Relaxed surfaces of Pt2NaFr3Sb3Bi (Pm)

Miller indices refer to the conventional cell with roughly a = 7.7 Å, b = 6.8 Å, c = 8.0 Å, beta = 116.3°. A slab's termination, or an adsorbate's site, needn't be the most stable one. Unless it was free, the lattice is the bulk crystal's, which may come from another functional.

A (100) slab (4 Bi, 12 Fr, 4 Na, 8 Pt and 12 Sb atoms), relaxed in r2SCAN+rVV10 with the first 12 atoms held:
40
Lattice="7.8499 0 0 0 13.664 0 0 0 31.0269" pbc="T T F"
Sb 6.911 3.416 13.603
Sb 6.911 10.248 13.603
Fr 2.909 3.416 14.211
Fr 2.909 10.248 14.211
Fr 7.809 0 15.513
Fr 7.809 6.832 15.513
Bi 3.722 0 16.891
Bi 3.722 6.832 16.891
Fr 5.681 3.416 17.228
Fr 5.681 10.248 17.228
Sb 1.495 3.416 18.056
Sb 1.495 10.248 18.056
Fr 4.843 0 9
Fr 2.348 3.571 9.708
Bi 0.366 6.832 9.746
Fr 2.348 10.093 9.708
Bi 0.726 0 9.812
Sb 6.145 3.313 10.888
Sb 6.145 10.351 10.888
Na 5.472 6.832 11.721
Pt 0.178 1.711 11.937
Pt 0.036 5.091 11.867
Pt 0.036 8.573 11.867
Pt 0.178 11.954 11.937
Sb 1.999 6.832 12.179
Sb 2.175 0 12.322
Na 5.698 0 12.503
Pt 3.318 1.753 19.022
Na 0.889 6.832 18.996
Pt 3.318 11.911 19.022
Pt 3.269 5.124 19.096
Pt 3.269 8.54 19.096
Sb 5.236 0 19.403
Sb 5.287 6.832 19.375
Na 1.113 0 19.538
Sb 2.255 3.363 20.794
Sb 2.255 10.301 20.794
Fr 6.13 3.319 21.197
Fr 6.13 10.345 21.197
Fr 2.817 6.832 22.321
